Relaxed structures from a DFT study of a regular O atom near the interface of amorphous Al2O3 on β-Ga2O3(-201)

They can include metastable forms and reference structures, such as a clean host or a free molecule. Learned potentials proposed many of the starting structures, and made any amorphous part.

A reaction's end (Al48Ga60HO162, charge +1), relaxed in r2SCAN:
271
Lattice="10.5862 0 0 0.3246 10.5813 0 0 0 25.3893" pbc="T T T"
Al 0.461 9.934 0.032
Al 6.856 2.818 0.116
Ga 5.939 8.661 0.124
Ga 3.648 6.649 0.232
Ga 7.792 0.103 0.375
Ga 9.841 2.225 0.355
Ga 1.656 4.23 0.454
O 3.336 4.855 0.847
O 5.419 6.921 0.787
O 7.581 9.053 1.031
O 0.922 2.675 1.091
O 0.365 5.508 1.074
O 4.757 9.954 1.105
O 9.551 0.464 1.156
O 3.879 1.921 1.24
O 8.371 6.117 1.153
O 6.637 1.403 1.326
O 8.592 3.341 1.272
O 6.114 4.033 1.281
O 2.582 7.7 1.282
O 10.47 8.498 1.305
O 1.827 10.438 1.314
Ga 4.283 3.772 2.134
Ga 6.381 5.892 2.074
Ga 2.044 1.595 2.23
Ga 8.662 8.022 2.195
Ga 3.195 9.274 2.17
Ga 1.016 7.198 2.258
Ga 5.03 0.771 2.45
Ga 9.327 4.973 2.465
Ga 10.812 10.107 2.63
Ga 7.22 2.897 2.654
O 2.705 3.207 3.158
O 4.885 5.314 3.182
O 7.088 7.35 3.16
O 3.287 0.383 3.302
O 9.861 6.722 3.259
O 5.462 2.501 3.389
O 7.658 4.632 3.392
O 2.032 6.028 3.426
O 4.263 8.181 3.416
O 1.465 8.835 3.409
O 9.233 9.44 3.449
O 0.602 1.071 3.479
O 10.465 3.906 3.504
O 6.436 10.236 3.52
O 8.332 1.737 3.609
Ga 3.732 6.506 3.993
Ga 5.956 8.522 4.04
Ga 1.597 4.36 4.065
Ga 7.771 0.077 4.178
Ga 10.005 2.253 4.179
Ga 9.733 6.89 5.143
Ga 3.168 0.518 5.171
Ga 5.349 2.638 5.256
Ga 7.549 4.774 5.258
Ga 1.358 8.96 5.258
O 4.873 0.939 5.729
O 7.068 3.069 5.74
O 9.265 5.203 5.719
O 0.835 7.277 5.734
O 3.051 9.424 5.748
O 1.461 4.484 5.925
O 3.636 6.609 5.883
O 8.581 8.063 5.944
O 5.839 8.704 5.912
O 7.668 0.257 6.008
O 2.036 1.72 5.958
O 9.858 2.395 6.009
O 4.196 3.849 5.95
O 6.384 5.968 5.95
O 10.768 10.175 5.975
Ga 0.488 1.134 7.002
Ga 8.091 2.024 7.032
Ga 2.654 3.255 6.984
Ga 10.276 4.146 7.003
Ga 4.829 5.387 6.963
Ga 1.878 6.238 6.967
Ga 7.033 7.491 6.976
Ga 4.077 8.354 6.962
Ga 9.216 9.589 6.999
Ga 6.237 10.477 6.995
O 9.304 0.778 8.011
O 6.525 1.448 8.004
O 0.906 2.902 8
O 8.711 3.578 8.008
O 3.083 5.022 7.989
O 0.334 5.663 8.005
O 5.261 7.122 7.984
O 2.506 7.782 7.961
O 7.446 9.227 7.998
O 4.698 9.887 7.99
O 1.532 0.06 8.211
O 3.711 2.187 8.199
O 5.883 4.315 8.202
O 8.076 6.418 8.207
O 10.259 8.519 8.213
Ga 3.226 0.507 8.771
Ga 5.386 2.647 8.8
Ga 7.56 4.762 8.815
Ga 9.764 6.849 8.802
Ga 1.367 8.962 8.782
Ga 9.193 0.909 9.873
Ga 0.787 3.043 9.865
Ga 2.974 5.151 9.864
Ga 5.167 7.251 9.855
Ga 7.345 9.36 9.867
O 0.308 1.353 10.405
O 2.492 3.464 10.402
O 4.671 5.579 10.429
O 6.863 7.677 10.421
O 9.04 9.802 10.414
O 3.118 0.64 10.625
O 8.033 2.117 10.624
O 10.208 4.243 10.62
O 3.999 8.443 10.607
O 1.25 9.092 10.635
O 6.183 10.575 10.604
O 5.29 2.773 10.656
O 7.466 4.893 10.674
O 1.819 6.343 10.651
O 9.661 6.989 10.661
Ga 1.352 0.279 11.631
Ga 6.48 1.529 11.643
Ga 4.64 9.983 11.62
Ga 3.531 2.409 11.667
Ga 8.665 3.657 11.656
Ga 5.696 4.529 11.713
Ga 0.256 5.764 11.681
Ga 7.889 6.629 11.717
Ga 2.453 7.872 11.656
Ga 10.084 8.735 11.669
O 1.987 1.806 12.641
O 10.706 10.286 12.631
O 4.737 1.171 12.71
O 6.931 3.296 12.732
O 4.129 3.954 12.667
O 6.322 6.066 12.707
O 8.527 8.173 12.665
O 2.879 9.611 12.659
O 7.521 0.45 12.831
O 9.714 2.583 12.828
O 1.299 4.678 12.843
O 9.118 5.41 12.772
O 0.688 7.532 12.774
O 5.68 8.91 12.824
O 3.463 6.844 12.936
Ga 9.219 0.904 13.346
Ga 0.823 3.002 13.389
Ga 2.966 5.151 13.449
Ga 7.364 9.354 13.403
Ga 5.158 7.271 13.463
Al 2.805 9.735 14.426
Al 4.681 1.211 14.514
Al 6.893 3.38 14.529
Al 9.149 5.485 14.597
Al 0.576 7.636 14.588
O 4.463 10.152 14.937
O 6.31 1.76 15.002
O 1.306 0.237 15.148
O 8.549 3.863 15.086
O 0.201 5.969 15.108
O 2.184 8.232 15.137
O 9.094 0.988 15.184
O 0.748 2.908 15.216
O 5.675 4.529 15.204
O 7.275 9.491 15.244
O 2.889 5.045 15.257
O 8.024 6.672 15.31
O 5.342 7.372 15.308
O 3.538 2.307 15.351
O 10.002 8.752 15.382
Al 6.443 6.068 15.914
Al 1.872 1.71 16.002
Al 7.321 0.662 16.102
Al 4.076 3.896 16.088
Al 9.658 2.72 16.21
Al 5.577 9.052 16.154
Al 10.509 10.348 16.164
Al 1.377 5.154 16.433
Al 8.474 8.293 16.404
Al 2.373 8.303 16.934
O 5.668 0.125 17.062
O 0.127 1.36 17.124
O 7.996 2.226 17.104
O 10.494 4.169 17.173
O 8.749 10.19 17.218
O 1.536 6.784 17.324
O 6.768 8.077 17.322
O 3.972 9.043 17.254
O 2.666 4.174 17.425
O 6.944 5.242 17.39
O 2.625 1.024 17.538
O 1.052 9.425 17.456
O 5.112 3.507 17.659
O 9.329 7.196 17.686
Al 4.115 0.138 17.91
Al 6.987 3.406 18.091
Al 1.103 0.403 18.27
Al 8.223 5.952 18.345
Al 0.351 7.449 18.637
Al 3.832 4.115 18.712
Al 7.827 0.577 18.783
Al 10.246 4.117 18.903
O 8.49 4.273 18.992
Al 6.656 8.297 19.088
O 6.641 1.928 19.191
O 0.187 5.758 19.507
O 2.141 7.9 19.634
O 4.388 0.442 19.664
O 4.204 5.557 19.661
O 7.498 6.825 19.705
O 4.958 8.35 19.707
O 7.575 9.659 19.682
O 1.204 0.162 19.945
O 9.181 0.694 19.868
O 0.485 2.888 19.864
O 10.327 8.573 19.917
O 3.499 2.937 19.988
Al 3.655 7.178 20.095
Al 5.211 2.054 20.273
Al 1.965 3.08 20.814
Al 1.267 9.089 20.845
Al 9.08 9.621 20.825
Al 4.441 9.714 20.797
Al 10.581 1.267 20.864
O 5.782 3.703 20.982
Al 0.423 5.893 21.235
Al 5.055 5.297 21.339
Al 8.018 6.528 21.363
O 1.698 4.679 21.673
O 9.336 5.309 21.771
O 4.139 6.862 21.793
O 2.949 9.44 21.781
O 8.646 8.068 21.918
O 10.633 10.236 21.904
O 5.364 1.461 22.003
O 1.628 1.828 21.952
O 0.955 7.373 21.999
O 6.464 6.203 22.095
O 5.586 9.307 22.08
O 9.598 2.208 22.224
O 7.844 0.027 22.294
Al 6.185 0.063 22.74
Al 5.577 3.112 22.754
Al 9.13 3.811 22.753
O 4.321 4.424 22.816
Al 5.513 7.635 22.823
Al 9.327 0.614 23.172
O 7.364 3.519 23.196
Al 2.664 4.764 23.188
H 7.632 2.603 23.495
Al 3.132 9.433 23.567
Al 1.751 1.723 23.677
Al 1.002 7.394 23.732
Al 8.632 8.286 23.668
O 6.929 7.955 24.004
O 3.095 0.564 24.111
O 2.057 3.412 24.163
O 2.208 6.149 24.216
O 9.884 7.06 24.229
O 4.294 8.177 24.193
O 1.545 8.975 24.267
O 0.239 1.027 24.355
O 9.756 4.192 24.365
O 9.408 9.733 24.388
O 5.433 2.474 24.463
O 6.238 10.515 24.512
O 8.214 1.68 24.653
Al 4.531 1.005 25.156
Al 9.581 5.683 25.284

A reaction's end (Al48Ga60HO162, charge +1), relaxed in r2SCAN:
271
Lattice="10.5862 0 0 0.3246 10.5813 0 0 0 25.3893" pbc="T T T"
Al 0.465 9.919 0.018
Ga 5.96 8.669 0.132
Ga 3.662 6.668 0.237
Ga 7.77 0.148 0.374
Ga 9.901 2.275 0.361
Ga 1.688 4.254 0.432
O 5.427 6.961 0.821
O 3.361 4.871 0.867
O 7.578 9.105 1.048
O 9.538 0.5 1.131
O 6.683 1.602 1.127
O 0.983 2.693 1.095
O 0.386 5.518 1.075
O 4.758 9.982 1.088
O 8.377 6.156 1.17
O 3.867 1.911 1.271
O 6.086 4.155 1.252
O 2.588 7.707 1.29
O 10.473 8.512 1.313
O 1.822 10.441 1.317
O 8.773 3.416 1.369
Ga 6.409 5.948 2.11
Ga 2.05 1.615 2.248
Ga 4.274 3.829 2.204
Ga 8.681 8.041 2.184
Ga 3.178 9.286 2.181
Ga 1.02 7.202 2.26
Ga 4.986 0.824 2.469
Ga 7.285 2.921 2.511
Ga 9.365 4.976 2.486
Ga 10.813 10.129 2.616
O 2.733 3.218 3.208
O 4.904 5.357 3.218
O 7.109 7.404 3.176
O 3.276 0.391 3.32
O 5.503 2.54 3.334
O 9.879 6.737 3.266
O 7.648 4.66 3.365
O 2.053 6.046 3.435
O 4.273 8.219 3.415
O 1.468 8.851 3.411
O 9.237 9.47 3.441
O 0.595 1.093 3.47
O 6.448 10.293 3.466
O 8.324 1.769 3.581
O 10.5 3.937 3.558
Ga 3.74 6.551 4.01
Ga 5.966 8.58 4.029
Ga 1.624 4.385 4.097
Ga 7.781 0.115 4.166
Ga 9.998 2.278 4.171
Ga 9.743 6.901 5.149
Ga 3.171 0.534 5.191
Ga 5.369 2.663 5.217
Ga 7.549 4.787 5.231
Ga 1.36 8.974 5.259
O 4.889 0.963 5.699
O 7.075 3.088 5.736
O 9.262 5.217 5.721
O 0.844 7.291 5.741
O 3.054 9.435 5.753
O 4.209 3.86 5.94
O 1.475 4.506 5.95
O 6.393 5.984 5.947
O 3.646 6.633 5.894
O 8.592 8.078 5.944
O 5.851 8.736 5.899
O 7.672 0.275 5.996
O 2.038 1.739 5.964
O 9.857 2.406 6.006
O 10.773 10.191 5.976
Ga 0.488 1.151 7.003
Ga 8.095 2.043 7.028
Ga 2.666 3.27 6.989
Ga 10.277 4.16 7.006
Ga 4.841 5.398 6.958
Ga 1.883 6.254 6.983
Ga 7.042 7.507 6.968
Ga 4.081 8.369 6.968
Ga 9.221 9.604 6.997
Ga 6.244 10.497 6.985
O 9.305 0.79 8.009
O 6.53 1.463 7.997
O 0.907 2.913 8.002
O 8.716 3.59 8.012
O 3.098 5.034 7.993
O 0.335 5.677 8.011
O 5.272 7.142 7.98
O 2.514 7.795 7.973
O 7.45 9.244 7.993
O 4.702 9.911 7.977
O 1.536 0.073 8.211
O 3.718 2.198 8.197
O 5.888 4.329 8.203
O 8.079 6.434 8.207
O 10.264 8.534 8.213
Ga 3.228 0.521 8.773
Ga 5.393 2.66 8.798
Ga 7.566 4.778 8.813
Ga 9.766 6.865 8.804
Ga 1.369 8.976 8.785
Ga 9.196 0.913 9.873
Ga 0.789 3.047 9.868
Ga 2.981 5.154 9.868
Ga 5.173 7.257 9.854
Ga 7.349 9.366 9.863
O 0.311 1.355 10.406
O 2.496 3.466 10.401
O 4.678 5.585 10.43
O 6.868 7.684 10.421
O 9.043 9.806 10.413
O 3.12 0.643 10.627
O 8.035 2.119 10.624
O 10.212 4.245 10.624
O 4.003 8.447 10.607
O 1.253 9.096 10.638
O 6.184 10.579 10.601
O 5.293 2.777 10.655
O 7.47 4.898 10.674
O 1.824 6.345 10.654
O 9.665 6.994 10.663
Ga 1.354 0.281 11.636
Ga 6.482 1.53 11.643
Ga 4.643 9.986 11.621
Ga 3.533 2.412 11.668
Ga 8.667 3.66 11.657
Ga 5.7 4.532 11.714
Ga 0.26 5.767 11.683
Ga 7.892 6.632 11.717
Ga 2.457 7.873 11.658
Ga 10.086 8.737 11.671
O 1.988 1.809 12.641
O 10.708 10.286 12.632
O 4.737 1.17 12.709
O 6.932 3.295 12.732
O 4.13 3.957 12.667
O 6.326 6.067 12.707
O 8.53 8.174 12.667
O 2.881 9.61 12.663
O 7.521 0.449 12.83
O 9.716 2.582 12.829
O 1.302 4.679 12.845
O 9.12 5.411 12.772
O 0.689 7.531 12.778
O 5.683 8.911 12.824
O 3.464 6.844 12.94
Ga 9.219 0.903 13.345
Ga 0.824 3.003 13.39
Ga 7.366 9.353 13.407
Ga 2.968 5.151 13.456
Ga 5.16 7.272 13.463
Al 2.804 9.723 14.432
Al 4.679 1.202 14.513
Al 6.892 3.372 14.53
Al 9.148 5.48 14.596
Al 0.575 7.627 14.592
O 4.462 10.144 14.94
O 6.308 1.75 14.999
O 1.307 0.233 15.143
O 8.55 3.858 15.079
O 0.199 5.959 15.111
O 2.181 8.221 15.148
O 9.095 0.975 15.183
O 0.749 2.908 15.218
O 5.673 4.521 15.206
O 7.273 9.482 15.248
O 3.537 2.301 15.348
O 2.888 5.038 15.264
O 8.024 6.666 15.312
O 5.34 7.365 15.308
O 10.001 8.74 15.389
Al 6.442 6.062 15.916
Al 1.872 1.705 16
Al 7.321 0.655 16.102
Al 4.076 3.886 16.089
Al 9.655 2.712 16.206
Al 5.575 9.043 16.157
Al 10.513 10.339 16.162
Al 1.371 5.139 16.436
Al 8.474 8.277 16.411
Al 2.362 8.29 16.949
O 5.666 0.112 17.065
O 0.125 1.357 17.12
O 7.992 2.222 17.082
O 10.49 4.159 17.179
O 8.743 10.178 17.222
O 1.522 6.765 17.338
O 6.762 8.057 17.325
O 3.966 9.033 17.259
O 2.666 4.16 17.432
O 6.941 5.225 17.386
O 1.056 9.431 17.446
O 2.628 1.024 17.539
O 5.112 3.486 17.659
O 9.32 7.172 17.698
Al 4.112 0.127 17.912
Al 6.988 3.384 18.079
Al 1.104 0.402 18.264
Al 8.218 5.922 18.352
Al 3.834 4.09 18.716
Al 0.34 7.397 18.664
Al 7.817 0.532 18.79
Al 10.23 4.082 18.907
O 8.476 4.237 18.987
Al 6.643 8.255 19.093
O 6.645 1.901 19.179
O 10.718 5.723 19.548
O 2.131 7.868 19.631
O 4.39 0.419 19.67
O 4.217 5.525 19.672
O 7.478 6.779 19.716
O 4.947 8.316 19.71
O 7.565 9.615 19.687
O 1.2 0.149 19.936
O 9.167 0.659 19.874
O 0.487 2.854 19.851
O 10.324 8.552 19.911
O 3.526 2.921 20.011
Al 3.642 7.144 20.107
Al 5.238 2.026 20.279
Al 1.966 3.048 20.809
Al 1.264 9.073 20.823
Al 9.074 9.571 20.826
Al 4.433 9.683 20.792
Al 10.561 1.256 20.859
O 5.851 3.677 21.025
Al 5.061 5.269 21.347
Al 0.353 5.806 21.287
Al 7.998 6.47 21.377
O 1.681 4.637 21.667
O 9.254 5.21 21.832
O 4.129 6.838 21.8
O 2.935 9.397 21.764
O 1.605 1.804 21.948
O 8.656 8 21.914
O 10.653 10.2 21.888
O 5.414 1.425 21.993
O 0.92 7.296 22.008
O 6.447 6.183 22.121
O 5.565 9.28 22.088
O 9.527 2.18 22.223
O 8.188 10.511 22.299
Al 6.202 0.014 22.731
Al 5.561 3.074 22.76
O 4.303 4.399 22.778
Al 5.502 7.611 22.832
Al 8.96 3.725 22.865
Al 9.374 0.534 23.159
Al 2.655 4.74 23.17
Al 3.103 9.376 23.55
O 7.209 3.498 23.606
Al 1.768 1.698 23.67
Al 0.977 7.339 23.739
Al 8.641 8.248 23.663
H 7.837 2.148 23.993
O 6.925 7.962 24.007
O 3.066 0.49 24.099
O 2.065 3.391 24.157
O 2.199 6.105 24.231
O 9.864 6.99 24.233
O 4.284 8.143 24.199
O 1.537 8.915 24.27
O 0.288 0.985 24.354
O 5.102 2.455 24.421
O 9.754 4.112 24.412
O 9.452 9.664 24.384
O 8.408 1.515 24.509
O 6.261 10.547 24.508
Al 4.457 0.928 25.174
Al 6.459 3.068 25.319
Al 9.567 5.632 25.313

A reaction's end (Al48Ga60HO162, charge +1), relaxed in HSE06:
271
Lattice="10.5862 0 0 0.3246 10.5813 0 0 0 25.3893" pbc="T T T"
Al 0.46 9.938 0.028
Al 6.856 2.816 0.119
Ga 5.933 8.668 0.11
Ga 3.636 6.649 0.232
Ga 7.789 0.107 0.37
Ga 9.832 2.222 0.358
Ga 1.645 4.231 0.448
O 3.324 4.857 0.84
O 5.411 6.925 0.768
O 7.578 9.056 1.016
O 9.548 0.463 1.148
O 0.916 2.674 1.079
O 0.361 5.509 1.067
O 4.753 9.958 1.103
O 3.879 1.923 1.237
O 8.374 6.118 1.152
O 6.632 1.404 1.322
O 8.578 3.337 1.264
O 6.11 4.034 1.282
O 2.58 7.702 1.288
O 10.466 8.503 1.308
O 1.82 10.438 1.317
Ga 4.275 3.775 2.124
Ga 6.365 5.901 2.061
Ga 2.034 1.598 2.228
Ga 8.654 8.031 2.19
Ga 3.193 9.28 2.163
Ga 1.01 7.208 2.261
Ga 5.023 0.776 2.444
Ga 9.317 4.984 2.465
Ga 10.806 10.108 2.625
Ga 7.21 2.905 2.65
O 2.693 3.215 3.143
O 7.074 7.358 3.141
O 4.872 5.324 3.164
O 3.28 0.39 3.3
O 9.853 6.729 3.26
O 5.457 2.505 3.389
O 7.655 4.633 3.393
O 2.025 6.033 3.427
O 4.256 8.184 3.416
O 1.452 8.84 3.412
O 9.219 9.453 3.436
O 0.585 1.079 3.467
O 10.457 3.911 3.498
O 6.427 10.241 3.519
O 8.321 1.745 3.61
Ga 3.724 6.511 3.99
Ga 5.949 8.528 4.034
Ga 1.588 4.365 4.059
Ga 7.761 0.085 4.176
Ga 9.994 2.26 4.176
Ga 9.736 6.885 5.146
Ga 3.171 0.512 5.171
Ga 5.351 2.633 5.256
Ga 7.551 4.768 5.26
Ga 1.359 8.956 5.26
O 4.873 0.936 5.726
O 7.067 3.066 5.739
O 9.266 5.199 5.716
O 0.836 7.275 5.732
O 3.051 9.419 5.743
O 1.464 4.477 5.92
O 3.639 6.603 5.881
O 5.842 8.696 5.908
O 7.668 0.251 6.007
O 2.041 1.709 5.969
O 9.86 2.39 6.007
O 4.203 3.84 5.964
O 6.391 5.957 5.964
O 8.588 8.054 5.954
O 10.772 10.167 5.988
Ga 0.488 1.131 7.002
Ga 8.09 2.022 7.034
Ga 2.654 3.251 6.983
Ga 10.276 4.143 7.004
Ga 4.829 5.383 6.966
Ga 1.878 6.235 6.968
Ga 7.034 7.489 6.976
Ga 4.076 8.351 6.961
Ga 9.216 9.585 7.001
Ga 6.237 10.475 6.995
O 9.3 0.779 8.013
O 6.519 1.451 7.996
O 0.904 2.903 8.001
O 8.705 3.582 7.999
O 3.08 5.023 7.991
O 0.327 5.666 7.995
O 5.258 7.122 7.986
O 2.501 7.785 7.952
O 7.442 9.227 8
O 4.692 9.89 7.98
O 1.532 0.058 8.217
O 3.709 2.185 8.206
O 5.882 4.312 8.211
O 8.075 6.417 8.213
O 10.259 8.518 8.219
Ga 3.224 0.506 8.772
Ga 5.383 2.646 8.802
Ga 7.559 4.762 8.816
Ga 9.762 6.848 8.803
Ga 1.365 8.961 8.784
Ga 9.198 0.9 9.877
Ga 0.792 3.034 9.868
Ga 2.979 5.142 9.868
Ga 5.172 7.243 9.859
Ga 7.35 9.351 9.87
O 0.312 1.346 10.403
O 2.495 3.457 10.402
O 4.675 5.572 10.428
O 6.865 7.67 10.42
O 9.043 9.796 10.412
O 3.125 0.629 10.628
O 8.04 2.103 10.637
O 10.217 4.229 10.634
O 4.008 8.429 10.623
O 1.257 9.081 10.637
O 6.191 10.561 10.619
O 5.296 2.762 10.659
O 7.473 4.884 10.677
O 1.83 6.329 10.669
O 9.669 6.979 10.663
Ga 1.355 0.273 11.633
Ga 6.483 1.521 11.649
Ga 4.643 9.975 11.626
Ga 3.535 2.403 11.671
Ga 8.668 3.649 11.66
Ga 5.699 4.523 11.717
Ga 0.26 5.756 11.687
Ga 7.892 6.623 11.72
Ga 2.457 7.864 11.664
Ga 10.087 8.728 11.673
O 1.984 1.804 12.633
O 10.703 10.286 12.622
O 4.738 1.169 12.718
O 6.933 3.294 12.738
O 4.126 3.954 12.659
O 6.321 6.064 12.7
O 8.524 8.173 12.656
O 2.88 9.607 12.663
O 7.523 0.445 12.84
O 9.716 2.576 12.834
O 9.122 5.408 12.777
O 0.687 7.531 12.782
O 5.682 8.906 12.834
O 1.299 4.671 12.853
O 3.466 6.838 12.949
Ga 9.22 0.9 13.35
Ga 0.823 2.994 13.39
Ga 7.365 9.35 13.407
Ga 2.966 5.144 13.453
Ga 5.162 7.267 13.466
Al 2.809 9.729 14.429
Al 4.685 1.206 14.522
Al 6.899 3.375 14.534
Al 9.156 5.481 14.601
Al 0.576 7.635 14.595
O 4.464 10.149 14.941
O 6.313 1.756 15.007
O 8.555 3.861 15.088
O 0.205 5.969 15.114
O 2.183 8.23 15.142
O 1.309 0.226 15.151
O 9.097 0.981 15.187
O 0.749 2.886 15.215
O 5.681 4.523 15.212
O 7.28 9.486 15.248
O 2.89 5.03 15.258
O 8.033 6.666 15.316
O 5.357 7.367 15.309
O 3.543 2.3 15.363
O 10.004 8.75 15.39
Al 6.452 6.062 15.913
Al 1.873 1.697 16.002
Al 7.327 0.659 16.105
Al 4.077 3.891 16.101
Al 9.667 2.713 16.21
Al 5.585 9.048 16.157
Al 10.51 10.345 16.168
Al 1.389 5.158 16.441
Al 8.476 8.293 16.409
Al 2.371 8.307 16.937
O 5.668 0.118 17.061
O 0.13 1.352 17.123
O 8.002 2.226 17.102
O 10.515 4.16 17.172
O 8.748 10.194 17.221
O 1.537 6.789 17.328
O 6.775 8.078 17.327
O 3.974 9.039 17.252
O 2.687 4.194 17.433
O 6.945 5.245 17.391
O 2.624 1.014 17.537
O 1.052 9.424 17.459
O 5.119 3.514 17.668
O 9.33 7.199 17.692
Al 4.116 0.131 17.906
Al 6.995 3.408 18.086
Al 1.104 0.4 18.269
Al 8.221 5.959 18.343
Al 0.352 7.45 18.639
Al 3.845 4.126 18.723
Al 7.828 0.578 18.786
Al 10.25 4.123 18.899
O 8.497 4.28 18.978
Al 6.662 8.301 19.089
O 6.646 1.934 19.189
O 0.186 5.762 19.508
O 2.149 7.906 19.635
O 4.389 0.448 19.659
O 4.208 5.566 19.672
O 7.499 6.828 19.705
O 4.963 8.358 19.706
O 7.582 9.66 19.682
O 1.199 0.169 19.944
O 9.179 0.695 19.873
O 0.481 2.895 19.866
O 10.335 8.576 19.916
O 3.498 2.945 19.99
Al 3.66 7.188 20.102
Al 5.215 2.061 20.27
Al 1.961 3.086 20.812
Al 1.271 9.094 20.838
Al 9.087 9.624 20.824
Al 4.444 9.721 20.793
Al 10.578 1.271 20.866
O 5.777 3.708 20.983
Al 0.419 5.896 21.235
Al 5.054 5.303 21.345
Al 8.018 6.531 21.362
O 1.696 4.684 21.67
O 9.333 5.309 21.767
O 4.145 6.871 21.795
O 2.952 9.446 21.774
O 1.621 1.837 21.949
O 8.652 8.066 21.911
O 10.633 10.239 21.9
O 5.375 1.467 21.997
O 0.957 7.371 21.997
O 6.464 6.212 22.092
O 5.585 9.319 22.074
O 9.595 2.21 22.227
O 7.847 0.015 22.301
Al 6.187 0.068 22.739
Al 5.578 3.116 22.75
Al 9.125 3.813 22.753
O 4.318 4.426 22.813
Al 5.515 7.649 22.816
Al 9.329 0.615 23.17
O 7.364 3.514 23.191
Al 2.662 4.769 23.182
H 7.629 2.606 23.499
Al 3.134 9.442 23.56
Al 1.743 1.73 23.673
Al 1.002 7.401 23.727
Al 8.633 8.3 23.656
O 6.93 7.971 23.99
O 3.09 0.574 24.106
O 2.046 3.422 24.156
O 2.213 6.158 24.21
O 9.884 7.07 24.225
O 4.298 8.193 24.184
O 1.549 8.98 24.265
O 0.236 1.03 24.353
O 9.742 4.206 24.359
O 9.413 9.738 24.385
O 5.436 2.479 24.46
O 6.23 10.522 24.507
O 8.209 1.681 24.652
Al 4.53 1.013 25.151
Al 9.58 5.693 25.28
